Relaxed structures from a DFT study of Ti on Si's site at the 90° Shockley partial in Si (Fd-3m)

They can include metastable forms and reference structures, such as a clean host or a free molecule. Learned potentials proposed many of the starting structures, and made any amorphous part.

The defect in the dipole's cell (Si575Ti), relaxed in r2SCAN:
576
Lattice="18.8602 -18.9094 0.0129 21.0645 18.9094 -0.0214 0 0 15.3992" pbc="T T T"
Si 19.647 -16.148 0.017
Si 21.834 -15.344 0.019
Si 15.074 -13 0.014
Si 21.743 -12.986 0.014
Si 17.295 -12.204 0.016
Si 23.927 -12.154 0.013
Si 10.549 -9.874 0.015
Si 17.261 -9.839 0.013
Si 23.902 -9.813 0.01
Si 19.486 -9.054 0.013
Si 19.511 -6.695 0.014
Si 26.127 -6.689 0.006
Si 8.262 -5.885 0.009
Si 15.066 -5.896 0.006
Si 21.737 -5.906 0.013
Si 28.351 -5.946 0.039
Si 34.856 -3.636 0.006
Si 15.16 -3.528 0.005
Si 21.803 -3.549 0.03
Si 3.689 -2.756 0.018
Si 17.432 -2.756 0.005
Si 24.023 -2.757 0.035
Si 17.734 -0.407 0.013
Si 1.089 0.398 0.029
Si 19.974 0.396 -0.006
Si 20.26 2.745 0.005
Si 34.022 2.701 0.014
Si 7.344 2.801 0
Si 13.743 2.904 0.015
Si 29.337 3.404 0.035
Si 22.511 3.537 0.003
Si 36.23 3.546 0.003
Si 15.954 3.609 0.006
Si 29.365 5.808 0.015
Si 16.017 5.944 0.009
Si 22.62 5.896 0.002
Si 31.61 6.631 -0.003
Si 18.229 6.711 0.002
Si 24.867 6.666 0.001
Si 24.898 9.035 0
Si 18.254 9.056 0.004
Si 13.854 9.827 0.028
Si 20.462 9.846 -0.003
Si 27.133 9.82 0.012
Si 20.431 12.202 -0.004
Si 27.108 12.198 -0.001
Si 16.035 12.939 -0.007
Si 22.64 12.992 -0.006
Si 22.548 15.352 -0.009
Si 18.142 16.136 -0.001
Si 3.356 -0.396 0.079
Si 7.633 0.436 0.07
Si 13.839 12.157 0.064
Si 28.402 -3.61 0.158
Si 30.605 -2.85 0.166
Si 13.346 0.622 0.262
Si 31.143 -0.614 0.673
Si 11.134 0.626 1.255
Si 33.351 -0.608 1.663
Si 11.715 -3.422 1.805
Si 10.578 2.879 1.758
Si 16.33 -16.147 1.941
Si 18.53 -15.344 1.944
Si 18.426 -12.988 1.938
Si 25.027 -12.954 1.924
Si 13.899 -12.259 1.937
Si 20.633 -12.196 1.937
Si 13.892 -9.866 1.93
Si 20.598 -9.841 1.935
Si 27.189 -9.812 1.909
Si 16.131 -9.064 1.94
Si 29.411 -9.099 1.932
Si 9.432 -9.048 1.941
Si 22.806 -9.041 1.937
Si 29.407 -6.785 1.947
Si 16.16 -6.687 1.943
Si 22.829 -6.692 1.936
Si 9.436 -6.641 1.929
Si 18.406 -5.909 1.94
Si 25.046 -5.912 1.932
Si 11.685 -5.824 1.869
Si 25.127 -3.562 1.936
Si 4.843 -3.536 1.946
Si 18.492 -3.544 1.948
Si 33.765 -2.897 1.93
Si 20.735 -2.751 1.946
Si 14.048 -2.695 1.907
Si 21.038 -0.402 1.914
Si 27.615 -0.443 1.891
Si 23.313 0.385 1.864
Si 37.717 0.402 1.913
Si 23.621 2.732 1.916
Si 4.08 2.764 1.934
Si 16.965 2.757 1.936
Si 32.737 3.38 1.93
Si 19.193 3.546 1.931
Si 25.921 3.464 1.899
Si 6.23 3.614 1.905
Si 12.711 3.745 1.917
Si 25.994 5.847 1.91
Si 32.723 5.795 1.92
Si 19.299 5.901 1.928
Si 12.732 6.055 1.923
Si 14.952 6.741 1.935
Si 21.525 6.693 1.925
Si 8.344 6.775 1.863
Si 28.27 9.017 1.934
Si 14.959 9.067 1.947
Si 21.561 9.053 1.925
Si 17.16 9.846 1.93
Si 23.787 9.839 1.922
Si 17.129 12.188 1.93
Si 23.764 12.205 1.921
Si 19.322 12.986 1.923
Si 25.986 13.005 1.925
Si 19.238 15.337 1.922
Si 21.419 16.143 1.919
Si 21.09 18.501 1.925
Si 31.6 -6.015 2.023
Si 27.345 -2.788 2.024
Si 7.064 -2.704 1.955
Si 14.524 -0.365 2.01
Si 4.485 0.416 2
Si 16.743 0.404 1.96
Si 30.388 2.638 2.028
Si 28.254 6.614 1.954
Si 31.59 -3.69 2.092
Si 6.799 -0.335 2.106
Si 29.81 0.334 2.326
Si 11.232 -0.334 3.463
Si 34.262 0.334 3.678
Si 9.47 3.692 3.696
Si 26.091 -9.068 3.843
Si 12.776 -9.034 3.847
Si 12.789 -6.634 3.825
Si 10.658 -2.644 3.754
Si 24.289 -0.409 3.824
Si 36.576 -0.419 3.783
Si 1.111 0.405 3.845
Si 26.506 0.372 3.772
Si 33.992 2.7 3.827
Si 13.681 2.8 3.829
Si 22.523 3.537 3.841
Si 36.215 3.53 3.835
Si 22.631 5.9 3.844
Si 9.452 6.016 3.767
Si 24.881 6.67 3.835
Si 24.916 9.049 3.84
Si 20.425 12.189 3.847
Si 27.151 12.246 3.845
Si 22.632 12.98 3.845
Si 22.54 15.338 3.84
Si 18.124 16.144 3.837
Si 19.653 -16.145 3.869
Si 21.838 -15.34 3.87
Si 15.067 -13.013 3.858
Si 21.737 -12.99 3.863
Si 17.29 -12.214 3.861
Si 23.929 -12.191 3.859
Si 10.548 -9.876 3.862
Si 17.262 -9.849 3.859
Si 23.891 -9.848 3.858
Si 19.487 -9.061 3.859
Si 19.515 -6.701 3.858
Si 26.091 -6.742 3.855
Si 28.31 -6.05 3.865
Si 15.048 -5.869 3.865
Si 21.739 -5.906 3.859
Si 8.325 -5.806 3.863
Si 28.339 -3.748 3.878
Si 21.832 -3.551 3.854
Si 34.833 -3.614 3.879
Si 15.109 -3.49 3.87
Si 8.313 -3.388 3.854
Si 3.671 -2.767 3.864
Si 24.06 -2.762 3.852
Si 17.395 -2.74 3.868
Si 3.343 -0.406 3.87
Si 17.715 -0.392 3.922
Si 13.427 0.439 3.902
Si 19.988 0.399 3.871
Si 20.27 2.749 3.853
Si 26.986 2.695 3.871
Si 7.298 2.898 3.857
Si 15.902 3.556 3.857
Si 29.359 5.813 3.913
Si 15.994 5.906 3.859
Si 31.61 6.628 3.853
Si 18.211 6.686 3.852
Si 11.646 6.776 3.854
Si 18.243 9.036 3.851
Si 11.645 9.092 3.864
Si 13.862 9.816 3.879
Si 20.453 9.833 3.851
Si 27.155 9.851 3.852
Si 13.85 12.138 3.911
Si 16.029 12.953 3.862
Si 30.471 -2.876 4.023
Si 29.326 3.415 3.976
Si 7.707 0.608 4.124
Si 29.909 -0.626 4.53
Si 9.909 0.616 5.127
Si 27.692 -0.62 5.512
Si 10.446 2.863 5.631
Si 11.705 -3.432 5.74
Si 27.289 -2.899 5.736
Si 33.423 -0.436 5.711
Si 37.707 0.395 5.702
Si 8.359 6.756 5.718
Si 21.113 18.508 5.741
Si 16.306 -16.156 5.785
Si 18.513 -15.356 5.792
Si 18.416 -12.997 5.79
Si 25.026 -12.939 5.798
Si 13.942 -12.21 5.783
Si 20.625 -12.206 5.79
Si 20.588 -9.851 5.788
Si 13.915 -9.834 5.77
Si 27.196 -9.821 5.766
Si 9.431 -9.052 5.789
Si 22.795 -9.058 5.782
Si 29.406 -9.067 5.799
Si 16.149 -9.049 5.782
Si 29.403 -6.75 5.811
Si 16.175 -6.682 5.778
Si 22.813 -6.713 5.784
Si 9.435 -6.649 5.785
Si 31.607 -6.006 5.843
Si 18.418 -5.906 5.782
Si 25.024 -5.945 5.779
Si 11.679 -5.832 5.763
Si 4.828 -3.554 5.781
Si 25.078 -3.612 5.778
Si 18.507 -3.547 5.773
Si 33.721 -2.797 5.78
Si 7.033 -2.707 5.772
Si 14.008 -2.689 5.821
Si 20.749 -2.749 5.768
Si 21.055 -0.402 5.788
Si 4.323 0.41 5.822
Si 16.585 0.41 5.847
Si 23.295 0.404 5.769
Si 4.084 2.775 5.784
Si 16.953 2.752 5.785
Si 23.598 2.751 5.776
Si 19.19 3.538 5.777
Si 25.873 3.524 5.773
Si 32.863 3.502 5.785
Si 6.239 3.636 5.802
Si 12.657 3.601 5.761
Si 12.699 5.949 5.776
Si 19.298 5.897 5.777
Si 25.974 5.888 5.776
Si 32.787 5.876 5.773
Si 14.918 6.696 5.785
Si 21.527 6.683 5.772
Si 28.232 6.656 5.808
Si 14.943 9.032 5.798
Si 21.562 9.044 5.773
Si 28.261 9.042 5.786
Si 17.151 9.814 5.776
Si 23.789 9.824 5.77
Si 17.132 12.155 5.772
Si 23.76 12.191 5.767
Si 19.317 12.984 5.769
Si 25.979 12.989 5.769
Si 19.242 15.342 5.757
Si 21.425 16.146 5.761
Si 31.596 -3.683 5.888
Si 6.532 -0.371 5.885
Si 14.261 -0.326 5.948
Si 30.64 2.671 5.884
Si 31.236 0.363 6.17
Si 9.816 -0.367 7.311
Si 26.768 0.329 7.523
Si 28.405 -3.605 7.641
Si 10.407 -2.677 7.598
Si 24.442 -0.415 7.635
Si 34.526 0.368 7.598
Si 9.467 3.692 7.591
Si 9.443 6.017 7.649
Si 19.647 -16.148 7.718
Si 21.834 -15.344 7.719
Si 15.075 -12.999 7.714
Si 21.743 -12.986 7.715
Si 17.296 -12.203 7.717
Si 23.927 -12.153 7.714
Si 10.55 -9.87 7.716
Si 17.262 -9.838 7.713
Si 23.903 -9.812 7.711
Si 12.785 -9.055 7.697
Si 19.487 -9.052 7.713
Si 26.11 -9.026 7.691
Si 12.812 -6.668 7.675
Si 19.514 -6.692 7.712
Si 26.13 -6.687 7.705
Si 8.262 -5.885 7.71
Si 15.066 -5.895 7.706
Si 21.741 -5.902 7.709
Si 28.351 -5.939 7.731
Si 34.853 -3.637 7.662
Si 8.188 -3.51 7.7
Si 15.16 -3.527 7.705
Si 21.809 -3.544 7.691
Si 3.689 -2.757 7.72
Si 17.433 -2.755 7.706
Si 24.028 -2.75 7.673
Si 17.736 -0.406 7.714
Si 36.737 -0.413 7.659
Si 1.089 0.398 7.729
Si 19.976 0.397 7.696
Si 20.26 2.746 7.706
Si 27.026 2.687 7.657
Si 34.023 2.701 7.711
Si 7.344 2.801 7.704
Si 13.743 2.905 7.72
Si 29.336 3.418 7.742
Si 22.511 3.539 7.705
Si 36.231 3.546 7.704
Si 15.954 3.609 7.708
Si 29.366 5.818 7.719
Si 16.017 5.944 7.712
Si 22.62 5.897 7.703
Si 31.611 6.636 7.698
Si 18.23 6.71 7.703
Si 24.867 6.667 7.707
Si 11.641 6.777 7.698
Si 24.898 9.036 7.703
Si 11.632 9.108 7.722
Si 18.254 9.056 7.705
Si 13.855 9.821 7.722
Si 20.463 9.846 7.698
Si 27.132 9.822 7.713
Si 13.839 12.148 7.75
Si 20.432 12.202 7.695
Si 27.108 12.199 7.701
Si 16.033 12.938 7.686
Si 22.64 12.991 7.694
Si 22.548 15.351 7.692
Si 18.14 16.134 7.677
Si 30.608 -2.859 7.842
Si 3.355 -0.396 7.781
Si 7.633 0.436 7.772
Si 13.347 0.622 7.965
Si 31.149 -0.623 8.353
Si 11.134 0.626 8.957
Si 27.24 -2.84 9.446
Si 33.352 -0.613 9.357
Si 11.717 -3.423 9.506
Si 10.579 2.878 9.461
Si 16.331 -16.148 9.641
Si 18.531 -15.344 9.644
Si 18.427 -12.988 9.639
Si 25.032 -12.94 9.626
Si 13.898 -12.261 9.637
Si 20.634 -12.195 9.638
Si 13.892 -9.867 9.629
Si 20.599 -9.841 9.635
Si 27.194 -9.784 9.62
Si 16.131 -9.064 9.639
Si 9.433 -9.047 9.642
Si 22.806 -9.038 9.637
Si 16.163 -6.687 9.641
Si 22.832 -6.693 9.634
Si 9.436 -6.641 9.63
Si 18.409 -5.909 9.638
Si 25.046 -5.915 9.635
Si 11.686 -5.824 9.569
Si 25.051 -3.574 9.591
Si 4.841 -3.536 9.649
Si 18.508 -3.544 9.641
Si 33.808 -2.895 9.599
Si 20.757 -2.754 9.63
Si 14.052 -2.697 9.609
Si 27.598 -0.476 9.554
Si 21.045 -0.404 9.615
Si 23.32 0.383 9.565
Si 37.716 0.4 9.614
Si 23.622 2.732 9.617
Si 4.084 2.769 9.634
Si 16.967 2.757 9.637
Si 32.735 3.372 9.628
Si 19.194 3.545 9.633
Si 25.92 3.47 9.614
Si 6.233 3.624 9.607
Si 12.711 3.745 9.624
Si 32.722 5.79 9.619
Si 19.3 5.9 9.629
Si 25.993 5.85 9.621
Si 12.733 6.054 9.637
Si 14.952 6.745 9.637
Si 21.525 6.693 9.627
Si 8.347 6.798 9.569
Si 28.27 9.019 9.636
Si 14.957 9.072 9.648
Si 21.561 9.053 9.626
Si 17.159 9.847 9.629
Si 23.787 9.839 9.625
Si 17.127 12.19 9.626
Si 23.763 12.206 9.623
Si 19.319 12.986 9.621
Si 25.985 13.005 9.626
Si 19.226 15.337 9.613
Si 21.41 16.143 9.615
Si 21.089 18.502 9.626
Si 29.391 -9.001 9.656
Si 29.357 -6.657 9.724
Si 31.599 -6.042 9.709
Si 31.661 -3.732 9.711
Si 7.062 -2.703 9.657
Si 14.526 -0.368 9.71
Si 4.486 0.42 9.7
Si 16.745 0.403 9.661
Si 30.385 2.62 9.727
Si 28.254 6.617 9.658
Si 6.798 -0.335 9.807
Si 29.8 0.301 10.005
Si 11.233 -0.336 11.163
Si 34.256 0.325 11.379
Si 9.47 3.699 11.396
Si 12.775 -9.036 11.546
Si 26.122 -8.975 11.543
Si 12.79 -6.635 11.524
Si 24.064 -2.761 11.546
Si 10.659 -2.645 11.454
Si 24.3 -0.415 11.526
Si 36.572 -0.422 11.484
Si 26.533 0.325 11.467
Si 1.112 0.41 11.545
Si 33.991 2.692 11.525
Si 13.684 2.792 11.528
Si 22.525 3.534 11.543
Si 36.214 3.526 11.534
Si 22.632 5.897 11.546
Si 9.452 6.025 11.466
Si 24.881 6.67 11.542
Si 24.916 9.049 11.544
Si 20.422 12.192 11.547
Si 27.151 12.246 11.545
Si 22.629 12.982 11.545
Si 22.531 15.34 11.539
Si 18.122 16.142 11.536
Si 19.659 -16.138 11.568
Si 21.845 -15.327 11.57
Si 15.066 -13.016 11.557
Si 21.751 -12.972 11.563
Si 17.289 -12.216 11.561
Si 23.944 -12.156 11.559
Si 10.548 -9.879 11.562
Si 17.261 -9.85 11.559
Si 23.922 -9.803 11.558
Si 19.486 -9.061 11.559
Si 19.517 -6.701 11.558
Si 26.189 -6.622 11.557
Si 15.051 -5.871 11.564
Si 21.741 -5.908 11.557
Si 8.325 -5.806 11.563
Si 28.33 -5.603 11.591
Si 21.837 -3.553 11.553
Si 34.832 -3.616 11.577
Si 15.12 -3.492 11.57
Si 8.313 -3.389 11.554
Ti 28.323 -2.964 11.617
Si 3.664 -2.765 11.563
Si 17.412 -2.743 11.567
Si 3.343 -0.403 11.569
Si 17.719 -0.394 11.622
Si 13.429 0.433 11.601
Si 19.992 0.394 11.572
Si 20.273 2.745 11.554
Si 26.996 2.665 11.573
Si 7.299 2.903 11.557
Si 15.902 3.558 11.557
Si 29.36 5.805 11.611
Si 15.995 5.909 11.559
Si 31.61 6.623 11.553
Si 18.211 6.688 11.552
Si 11.64 6.803 11.554
Si 18.242 9.039 11.55
Si 11.63 9.128 11.562
Si 13.858 9.824 11.581
Si 20.451 9.836 11.551
Si 27.154 9.852 11.553
Si 13.849 12.145 11.613
Si 16.029 12.953 11.562
Si 30.714 -2.967 11.702
Si 29.327 3.403 11.673
Si 7.707 0.612 11.823
Si 29.945 -0.714 12.178
Si 9.91 0.617 12.824
Si 27.704 -0.724 13.2
Si 10.447 2.863 13.327
Si 11.707 -3.434 13.438
Si 33.417 -0.444 13.415
Si 37.704 0.393 13.403
Si 8.362 6.779 13.412
Si 21.112 18.511 13.44
Si 16.305 -16.158 13.484
Si 18.512 -15.357 13.491
Si 18.416 -12.999 13.489
Si 25.031 -12.926 13.495
Si 13.938 -12.216 13.482
Si 20.624 -12.207 13.488
Si 20.586 -9.853 13.486
Si 13.912 -9.838 13.47
Si 27.203 -9.793 13.454
Si 9.431 -9.055 13.488
Si 16.147 -9.051 13.482
Si 22.793 -9.06 13.481
Si 29.393 -8.983 13.479
Si 9.435 -6.651 13.484
Si 16.176 -6.683 13.479
Si 22.806 -6.72 13.485
Si 29.368 -6.64 13.451
Si 25.016 -5.96 13.474
Si 18.42 -5.908 13.482
Si 11.68 -5.833 13.462
Si 4.825 -3.553 13.479
Si 24.977 -3.635 13.515
Si 18.521 -3.549 13.479
Si 20.769 -2.755 13.481
Si 33.768 -2.793 13.509
Si 7.032 -2.706 13.47
Si 14.012 -2.692 13.518
Si 21.06 -0.406 13.489
Si 4.325 0.414 13.52
Si 16.586 0.409 13.545
Si 23.301 0.394 13.47
Si 23.602 2.743 13.478
Si 4.087 2.781 13.482
Si 16.954 2.751 13.484
Si 19.19 3.538 13.475
Si 25.881 3.501 13.474
Si 32.858 3.487 13.483
Si 6.242 3.645 13.5
Si 12.658 3.6 13.453
Si 12.701 5.947 13.46
Si 19.298 5.897 13.476
Si 25.978 5.873 13.476
Si 32.782 5.864 13.473
Si 28.232 6.65 13.506
Si 14.918 6.701 13.484
Si 21.527 6.684 13.472
Si 14.941 9.04 13.499
Si 21.561 9.045 13.472
Si 28.261 9.038 13.484
Si 17.15 9.817 13.476
Si 23.787 9.827 13.47
Si 17.131 12.158 13.473
Si 23.758 12.194 13.466
Si 19.316 12.986 13.471
Si 25.978 12.99 13.468
Si 19.23 15.343 13.465
Si 21.416 16.147 13.464
Si 31.606 -6.01 13.554
Si 6.532 -0.369 13.582
Si 14.262 -0.329 13.647
Si 30.635 2.642 13.574
Si 31.663 -3.694 13.66
Si 27.174 -3.02 13.71
Si 31.211 0.321 13.866
Si 9.816 -0.367 15.008
Si 26.779 0.26 15.225
Si 10.407 -2.677 15.294
Si 24.439 -0.43 15.339
Si 34.521 0.368 15.298
Si 27.035 2.643 15.348
Si 9.467 3.692 15.285
Si 9.443 6.017 15.337
Si 12.784 -9.057 15.396
Si 26.11 -9.028 15.386
Si 12.811 -6.67 15.374
Si 8.188 -3.51 15.396
Si 36.734 -0.413 15.361
Si 11.643 6.773 15.373
Si 11.636 9.102 15.373
